Lu2ScAgO6 (P-1)

Lu2ScAgO6 was built from Lu3CuO6 (P-1; itself a constructed crystal) by replacing 33.3% of the Lu by Sc in an ordered pattern, then replacing Cu by Ag.

VASP relaxed the cell in r2SCAN, with PBE PAW potentials (O, Sc_sv, Ag, Lu), a 520 eV cutoff, Gaussian smearing of 0.02 eV. That geometry also served for the hybrid HSE06 (VASP). A copy was also relaxed with PBEsol (VASP).

Computing times, on virtual CPUs of a shared Intel Xeon server
Method | k-points | One run
r2SCAN (VASP) | 8×5×4 | 4.5 min on 8 CPUs
PBEsol (VASP) | 8×5×4 | 3.4 min on 2 CPUs
MVS (VASP) | 8×5×4 | 5.9 min on 4 CPUs
HSE06 (VASP) | 5×3×2 | 9.5 min on 16 CPUs
One run is the wall time to compute the 10-atom cell from scratch, at fixed geometry with those k-points, plus any analysis of its bands, orbitals and charges, which differs between methods.

Optical values are for the mean permittivity over polarisations, from direct transitions, broadened by 0.1 eV or more, and lack excitons, local fields and phonons. They have a k-mesh of their own (12×8×6), which can leave them a few per cent off. For HSE06 they come from the transitions of r2SCAN, all moved by the difference between the direct gaps, which can jump by a few tenths of an eV where that gap changes its k-point or its bands. The onset of absorption is not the band gap. In tests on known crystals, it was typically 23% too low in PBEsol and 8% too low in r2SCAN, but 9% too high with the hybrid HSE06.

The crystal is triclinic (P-1). Its primitive cell in JSON:
{"lattice_angstrom": [[-0.0819, -0.0264, 3.3766], [5.3951, 0.1158, 0.0574], [0.0962, 6.8136, -1.437]], "species": ["O", "O", "O", "O", "O", "O", "Ag", "Sc", "Lu", "Lu"], "fractional": [[0.1255, 0.8162, 0.2757], [0.8745, 0.1838, 0.7243], [0.1798, 0.327, 0.4043], [0.8202, 0.673, 0.5957], [0.4716, 0.7521, 0.9618], [0.5284, 0.2479, 0.0382], [0.0, 0.0, 0.5], [0.0, 0.0, 0.0], [0.3856, 0.465, 0.7391], [0.6144, 0.535, 0.2609]]}

At 0 K, the machine-learned potential SevenNet-0 finds no imaginary vibration in a supercell of 80 atoms.

Band gap (eV): r2SCAN gives 1.28, HSE06 gives 2.35, PBEsol gives 1.05
Formation energy (eV/atom): r2SCAN gives −2.963, PBEsol gives −2.770
Volume per atom (Å³): r2SCAN gives 12.39, PBEsol gives 12.20
Onset of strong absorption (10 per μm), in eV: r2SCAN gives 1.86, HSE06 gives 2.91, PBEsol gives 1.65

In r2SCAN the gap is indirect; the valence edge is mainly O p; the conduction edge is mainly Ag d and O p. mBJ in the program VASP has no result, as it failed a test of convergence.